Relaxed surfaces of Sr2Mg2Cu3Zn12 (R-3m)

Miller indices refer to the conventional cell with roughly a = 9.1 Å, c = 13.1 Å. A slab's termination, or an adsorbate's site, needn't be the most stable one. Unless it was free, the lattice is the bulk crystal's, which may come from another functional.

A (10-11) slab (12 Cu, 8 Mg, 8 Sr and 48 Zn atoms), relaxed in r2SCAN:
76
Lattice="6.8413 0 0 1.6083 13.5877 0 0 0 28.9124" pbc="T T F"
Cu 1.209 7.139 8.103
Sr 5.481 4.897 8.362
Sr 6.297 11.648 8.39
Zn 2.016 4.927 8.821
Zn 5.982 8.252 8.824
Zn 5.05 1.556 8.901
Zn 2.99 11.674 8.901
Zn 1.712 9.339 9.14
Zn 2.565 0.532 9.193
Zn 0.799 2.47 9.199
Zn 3.428 7.367 9.158
Zn 3.274 3.006 10.021
Zn 4.229 9.746 10.074
Mg 8.347 13.501 10.231
Mg 7.467 6.629 10.478
Zn 5.86 2.795 11.074
Zn 3.422 5.524 11.05
Zn 6.716 9.547 11.062
Cu 2.045 10.917 11.145
Zn 4.277 12.306 11.094
Cu 4.251 0.735 11.174
Cu 1.219 4.115 11.182
Cu 5.03 7.527 11.16
Mg 1.672 1.48 11.775
Mg 2.487 8.294 11.772
Zn 5.882 5.244 12.136
Zn 6.76 12.065 12.063
Zn 5.918 0.938 13.03
Zn 2.437 12.551 13.023
Zn 1.631 5.751 13.064
Zn 6.702 7.742 13.057
Sr 3.711 3.29 13.418
Zn 7.169 3.307 13.436
Zn 4.122 6.728 13.43
Sr 4.523 10.105 13.438
Zn 7.969 10.102 13.426
Zn 4.934 13.525 13.437
Cu 1.2 1.065 14.453
Cu 2.016 7.872 14.46
Zn 5.936 2.21 15.483
Zn 2.889 5.631 15.476
Sr 6.347 5.647 15.494
Zn 6.733 9 15.476
Zn 3.697 12.423 15.487
Sr 7.143 12.421 15.475
Zn 1.585 3.187 15.848
Zn 3.356 1.195 15.856
Zn 4.14 8 15.882
Zn 2.388 9.974 15.89
Zn 4.176 3.694 16.776
Zn 4.907 10.46 16.85
Mg 0.729 0.644 17.14
Mg 1.545 7.458 17.137
Cu 1.998 4.823 17.73
Cu 5.807 8.203 17.738
Cu 5.028 1.411 17.753
Zn 4.198 6.142 17.838
Zn 7.39 10.219 17.818
Cu 2.78 11.609 17.767
Zn 6.636 3.414 17.862
Zn 4.95 12.978 17.851
Mg 2.591 2.309 18.434
Mg 3.319 9.024 18.682
Zn 7.437 12.78 18.839
Zn 6.784 5.932 18.891
Zn 2.418 6.468 19.713
Zn 7.493 8.406 19.719
Zn 6.63 1.57 19.754
Zn 3.113 13.187 19.772
Zn 5.008 7.381 20.011
Zn 1.835 10.852 20.011
Zn 4.076 0.686 20.089
Zn 1.201 4.01 20.092
Sr 5.369 10.877 20.523
Sr 4.577 4.04 20.551
Cu 2.007 1.798 20.809

A (10-11) slab (6 Cu, 4 Mg, 4 Sr and 24 Zn atoms), relaxed in r2SCAN with the first 13 atoms held:
38
Lattice="6.8413 0 0 -0.8042 6.7939 0 0 0 27.885" pbc="T T F"
Zn 0.947 0.922 12.011
Zn 5.233 5.745 12.011
Zn -0.333 3.308 12.385
Sr 3.097 3.327 12.401
Zn 2.712 6.736 12.385
Cu 5.635 1.072 13.429
Zn 0.912 2.202 14.473
Sr 0.527 5.611 14.456
Zn 3.958 5.629 14.473
Zn 3.481 1.222 14.847
Zn 5.233 3.193 14.847
Zn 2.712 3.669 15.793
Mg 6.131 0.631 16.089
Sr 1.382 4.851 7.377
Zn 1.781 1.536 7.847
Zn 4.722 4.845 7.847
Zn 4.289 0.522 8.155
Zn 6.023 2.474 8.155
Zn 3.521 2.95 9.048
Mg -0.708 6.708 9.193
Cu 2.597 0.724 10.131
Zn 0.959 2.756 10.051
Cu 5.623 4.129 10.131
Zn 3.413 5.517 10.051
Mg 5.173 1.483 10.754
Zn 0.897 5.282 11.014
Cu 1.828 1.37 16.751
Zn 0.254 3.397 16.839
Cu 4.891 4.818 16.751
Zn 2.694 6.143 16.839
Mg 4.281 2.275 17.434
Zn 0.183 5.916 17.864
Zn 0.231 1.546 18.736
Zn 4.529 6.383 18.736
Zn 2.777 0.646 19.069
Zn 5.722 3.96 19.069
Sr 2.319 4.019 19.55
Cu 4.85 1.77 19.804

A (0001) slab (9 Cu, 6 Mg, 6 Sr and 36 Zn atoms), relaxed in r2SCAN with the first 19 atoms held:
57
Lattice="9.0887 0 0 -4.5443 7.871 0 0 0 27.3616" pbc="T T F"
Sr 0 5.247 12.09
Zn 2.637 0 12.282
Zn 6.452 0 12.282
Zn -1.318 2.284 12.282
Zn 1.318 2.284 12.282
Zn -3.226 5.587 12.282
Zn 3.226 5.587 12.282
Sr 4.544 2.624 12.474
Mg 0 0 13.682
Zn -2.252 3.947 14.297
Zn 2.252 3.947 14.297
Zn 0 7.847 14.297
Cu 0 2.624 14.477
Cu -2.272 6.559 14.477
Cu 2.272 6.559 14.477
Zn 2.252 1.3 14.656
Zn 6.837 1.3 14.656
Zn 4.544 5.271 14.656
Mg 0 5.247 15.272
Sr 0 0 7.377
Sr 0 5.247 7.603
Zn 3.228 0.332 8.051
Zn 5.861 0.332 8.051
Zn 1.902 2.63 8.051
Zn 7.187 2.63 8.051
Zn 3.218 4.909 8.051
Zn 5.871 4.909 8.051
Mg 4.544 2.624 8.982
Zn 0 2.644 9.871
Zn -2.255 6.549 9.871
Zn 2.255 6.549 9.871
Cu 2.304 1.33 10.184
Cu 6.785 1.33 10.184
Cu 4.544 5.211 10.184
Zn 4.544 0.061 10.374
Zn 2.325 3.905 10.374
Zn 6.763 3.905 10.374
Mg 0 0 10.797
Sr 4.544 2.624 16.598
Zn -1.313 2.974 16.607
Zn 1.313 2.974 16.607
Zn -2.625 5.247 16.607
Zn 2.625 5.247 16.607
Zn -1.312 7.521 16.607
Zn 1.312 7.521 16.607
Sr 0 0 16.951
Mg 0 5.247 18.497
Cu 4.544 0.089 18.722
Cu 2.35 3.891 18.722
Cu 6.739 3.891 18.722
Zn 2.344 1.353 18.756
Zn 6.745 1.353 18.756
Zn 4.544 5.165 18.756
Zn 0 2.563 18.936
Zn -2.325 6.59 18.936
Zn 2.325 6.59 18.936
Mg 4.544 2.624 19.873

A (01-12) slab (9 Cu, 6 Mg, 6 Sr and 36 Zn atoms), relaxed in r2SCAN:
57
Lattice="6.8413 0 0 0 9.0887 0 0 0 30.551" pbc="T T F"
Cu 6.443 6.913 8.165
Sr 4.009 9.066 8.317
Mg 0.181 4.389 8.73
Zn 0.593 9.085 8.743
Zn 4.336 5.806 8.837
Zn 4.22 3.224 8.954
Zn 1.8 6.744 9.214
Zn 1.828 2.178 9.372
Zn 6.081 1.877 10.107
Cu 2.559 4.54 10.25
Zn 5.934 7.338 10.432
Mg 5.287 4.552 11.206
Zn 3.484 6.793 11.241
Zn 3.548 2.307 11.329
Zn 0.93 3.224 11.664
Zn 0.935 5.905 11.675
Sr 1.362 0.017 11.776
Zn 4.729 0.052 11.773
Cu 5.66 2.299 12.738
Cu 5.612 6.793 12.81
Zn 6.528 4.548 13.727
Sr 3.112 4.559 13.676
Zn 3.488 1.328 13.831
Zn 3.478 7.775 13.824
Mg 6.125 0.01 14.193
Zn 0.929 2.255 14.277
Zn 0.922 6.841 14.276
Cu 1.812 0.001 15.275
Zn 5.233 2.667 15.275
Zn 5.233 6.436 15.275
Zn 2.696 2.255 16.274
Zn 2.702 6.841 16.275
Mg 4.341 0.01 16.358
Zn 0.137 1.328 16.72
Zn 0.146 7.775 16.727
Zn 3.938 4.548 16.824
Sr 0.513 4.559 16.875
Cu 4.854 6.793 17.741
Cu 4.806 2.299 17.813
Sr 2.263 0.017 18.775
Zn 5.737 0.052 18.778
Zn 2.695 3.224 18.887
Zn 2.69 5.905 18.876
Zn 0.076 2.307 19.222
Mg 5.179 4.552 19.345
Zn 0.141 6.793 19.31
Zn 4.532 7.338 20.119
Cu 1.065 4.54 20.301
Zn 4.385 1.877 20.444
Zn 1.797 2.178 21.179
Zn 1.825 6.744 21.337
Zn 6.246 3.224 21.597
Zn 6.13 5.806 21.714
Mg 3.444 4.389 21.821
Zn 3.031 9.085 21.808
Sr 6.457 9.066 22.234
Cu 4.023 6.913 22.386

A (11-23) slab (12 Cu, 8 Mg, 8 Sr and 48 Zn atoms), relaxed in r2SCAN with the first 27 atoms held:
76
Lattice="6.8413 0 0 -0.8042 14.5384 0 0 0 28.5357" pbc="T T F"
Zn 1.716 3.561 12.546
Sr 1.332 10.811 12.551
Zn 4.762 10.819 12.574
Cu 2.616 6.016 12.689
Cu 5.635 13.285 12.689
Zn 0.471 1.212 12.804
Sr 3.901 1.221 12.828
Zn 3.517 8.47 12.833
Zn 6.037 3.543 13.605
Zn 0.947 7.761 13.605
Mg 5.139 6.389 13.696
Zn 3.481 12.759 14.014
Zn 0.912 13.8 14.139
Cu 5.635 9.024 14.268
Zn 3.517 4.247 14.397
Zn 0.947 5.288 14.521
Mg 6.131 11.659 14.84
Zn 3.481 10.286 14.93
Zn 5.233 14.504 14.93
Sr 1.332 2.288 15.708
Zn 4.762 2.297 15.732
Zn 0.912 9.577 15.703
Cu 5.635 4.762 15.846
Cu 1.812 12.031 15.846
Zn -0.333 7.228 15.961
Sr 3.097 7.237 15.985
Zn 2.712 14.486 15.99
Zn 4.969 0.811 8.012
Zn 2.471 1.813 8.145
Mg 0.038 14.047 8.309
Zn -0.009 2.469 8.653
Zn 4.188 12.896 8.818
Sr 2.149 5 9.063
Sr 4.01 9.615 9.352
Zn 5.641 4.899 9.458
Zn 1.74 12.016 9.552
Cu 2.448 14.493 9.644
Zn 4.331 2.619 9.699
Cu -0.356 7.28 9.747
Zn 0.556 9.675 9.745
Zn 6.041 11.992 10.353
Mg 5.999 0.369 10.534
Zn 1.737 1.851 10.572
Zn 4.298 6.739 10.869
Zn 1.805 7.767 10.96
Cu 6.4 2.999 11.147
Zn 3.528 12.789 11.352
Zn 0.881 13.799 11.401
Zn 4.233 4.295 11.739
Mg 0.161 5.618 11.697
Zn 5.982 8.538 11.815
Zn 5.278 9.506 16.737
Mg 4.263 12.423 16.839
Zn 0.195 13.747 16.787
Zn 3.508 4.251 17.153
Zn 0.945 5.262 17.257
Cu 5.657 0.51 17.398
Zn 2.658 10.238 17.584
Zn 0.145 11.297 17.659
Zn 5.333 6.038 17.914
Zn 3.475 1.671 17.98
Mg 6.041 3.15 18.045
Zn 0.876 0.888 18.821
Cu 4.811 10.798 18.809
Cu 1.909 3.568 18.936
Zn 3.91 8.438 18.961
Zn 2.703 5.995 19.123
Zn 5.627 13.162 19.076
Sr 0.447 8.456 19.266
Sr 2.277 13.039 19.476
Zn 5.2 1.065 19.896
Zn 0.126 5.184 19.877
Cu 4.875 6.519 20.17
Zn 2.7 1.667 20.404
Mg 4.329 3.909 20.42
Zn 0.247 2.671 20.567

A (01-15) slab (15 Cu, 10 Mg, 10 Sr and 60 Zn atoms), relaxed in r2SCAN with the first 34 atoms held:
95
Lattice="9.0887 0 0 4.5443 13.8333 0 0 0 27.8098" pbc="T T F"
Zn 4.544 3.562 12.025
Zn 2.252 2.193 12.105
Zn 6.837 2.193 12.105
Sr 9.089 9.094 12.097
Zn 3.226 9.477 12.171
Zn 5.863 9.477 12.171
Mg 9.089 3.735 12.617
Cu 9.089 0.994 12.695
Mg 4.544 12.087 12.774
Zn 7.77 6.344 13.219
Zn 10.407 6.344 13.219
Sr 4.544 6.728 13.294
Zn 6.796 13.629 13.286
Zn 11.381 13.629 13.286
Zn 9.089 12.26 13.365
Zn 2.637 4.179 13.944
Zn 6.452 4.179 13.944
Cu 6.816 11.095 13.944
Cu 11.361 11.095 13.944
Zn 4.544 9.931 14.523
Sr 4.544 1.63 14.594
Zn 6.837 8.562 14.603
Zn 11.34 8.562 14.603
Zn 1.318 2.013 14.669
Zn 7.77 2.013 14.669
Mg 9.089 10.104 15.115
Cu 9.089 7.363 15.193
Mg 9.089 4.623 15.271
Zn 7.77 12.714 15.717
Zn 10.407 12.714 15.717
Zn 2.252 6.165 15.783
Zn 6.837 6.165 15.783
Sr 4.544 13.097 15.792
Zn 4.544 4.796 15.863
Mg 9.089 12.978 7.671
Sr 9.089 7.912 8.015
Cu 4.544 1.781 8.185
Zn 2.345 0.708 8.468
Zn 6.744 0.708 8.468
Zn 3.213 7.608 8.498
Zn 5.876 7.608 8.498
Zn 4.544 13.289 8.608
Mg 4.544 10.559 8.666
Zn 1.912 5.452 9.067
Zn 7.177 5.452 9.067
Cu 6.803 12.138 9.1
Cu 11.375 12.138 9.1
Sr 9.089 2.811 9.283
Zn 9.089 11.025 9.539
Zn 3.147 3.132 9.697
Zn 5.942 3.132 9.697
Zn 6.89 9.677 9.726
Zn 11.287 9.677 9.726
Mg 4.544 5.59 9.967
Cu 4.544 8.421 10.406
Zn 1.318 0.038 10.812
Zn 7.771 0.038 10.812
Sr 4.544 0.325 10.76
Zn 9.089 5.896 10.827
Zn 6.779 7.265 10.968
Zn 11.398 7.265 10.968
Cu 2.297 4.729 11.477
Cu 6.792 4.729 11.477
Zn 7.196 11.648 11.513
Zn 10.981 11.648 11.513
Cu 2.296 3.635 16.408
Cu 6.792 3.635 16.408
Zn 6.439 10.543 16.385
Zn 11.738 10.543 16.385
Zn 2.311 1.097 16.923
Zn 6.778 1.097 16.923
Zn 9.089 2.478 17.07
Sr 4.544 8.017 17.132
Zn 7.777 8.335 17.05
Zn 10.4 8.335 17.05
Cu 9.089 13.761 17.49
Mg 4.544 2.805 17.928
Zn 3.166 5.293 18.241
Zn 5.923 5.293 18.241
Zn 6.748 12.507 18.172
Zn 11.429 12.507 18.172
Zn 4.544 11.174 18.331
Sr 9.089 5.544 18.583
Zn 1.925 2.934 18.82
Zn 7.163 2.934 18.82
Cu 6.804 10.026 18.808
Cu 11.373 10.026 18.808
Zn 9.089 8.931 19.23
Mg 9.089 11.634 19.237
Zn 6.731 7.601 19.33
Zn 11.446 7.601 19.33
Zn 3.214 0.767 19.382
Zn 5.875 0.767 19.382
Sr 9.089 0.466 19.861
Mg 4.544 9.171 20.193

A (10-14) slab (12 Cu, 8 Mg, 8 Sr and 48 Zn atoms), relaxed in r2SCAN with the first 28 atoms held:
76
Lattice="9.0887 0 0 0 11.3757 0 0 0 27.0129" pbc="T T F"
Cu 2.272 6.171 11.375
Cu 6.816 6.171 11.375
Mg 0 7.689 11.602
Zn 0 4.914 11.706
Sr 4.544 10.575 11.703
Zn 1.318 10.335 12.012
Zn 7.77 10.335 12.012
Zn 2.293 3.831 12.548
Zn 6.796 3.831 12.548
Cu 4.544 2.541 12.893
Zn 2.637 8.229 12.893
Zn 6.452 8.229 12.893
Zn 2.293 1.25 13.238
Zn 6.796 1.25 13.238
Zn 1.318 6.122 13.774
Zn 7.77 6.122 13.774
Zn 0 0.168 14.08
Sr 4.544 5.882 14.083
Mg 0 8.769 14.184
Cu 2.272 10.286 14.412
Cu 6.816 10.286 14.412
Mg 4.544 0.427 14.639
Sr 0 3.313 14.741
Zn 4.544 9.028 14.743
Zn 3.226 3.074 15.049
Zn 5.863 3.074 15.049
Zn 2.252 7.946 15.585
Zn 6.837 7.946 15.585
Sr 4.544 9.107 7.719
Mg 0 0.425 7.809
Zn 1.268 9.29 7.894
Zn 7.821 9.29 7.894
Mg 4.544 3.689 8.212
Zn 0 3.128 8.347
Sr 0 6.407 8.341
Cu 2.227 2.039 8.562
Cu 6.861 2.039 8.562
Zn 4.544 0.986 8.776
Zn 3.283 6.308 9.067
Zn 5.806 6.308 9.067
Zn 2.302 11.101 9.434
Zn 6.787 11.101 9.434
Zn 1.945 4.204 9.78
Zn 7.144 4.204 9.78
Cu 0 9.889 9.99
Zn 2.29 8.524 10.162
Zn 6.798 8.524 10.162
Zn 3.211 2.022 10.842
Zn 5.878 2.022 10.842
Sr 0 1.693 10.994
Mg 4.544 4.59 11.046
Zn 4.544 7.433 11.16
Zn 1.857 0.921 15.83
Zn 7.232 0.921 15.83
Cu 0 6.699 15.979
Zn 2.155 5.351 16.148
Zn 6.934 5.351 16.148
Zn 3.236 10.183 16.661
Zn 5.853 10.183 16.661
Zn 4.544 4.313 16.914
Sr 0 9.935 17.237
Cu 2.149 2.934 17.334
Cu 6.94 2.934 17.334
Zn 0 1.752 17.745
Mg 0 4.607 18.001
Sr 4.544 7.426 18.014
Zn 1.357 7.169 18.184
Zn 7.732 7.169 18.184
Zn 2.329 0.685 18.416
Zn 6.759 0.685 18.416
Zn 2.703 4.901 18.624
Zn 6.386 4.901 18.624
Mg 4.544 2.275 18.653
Cu 4.544 10.9 18.668
Zn 2.494 9.494 19.073
Zn 6.595 9.494 19.073
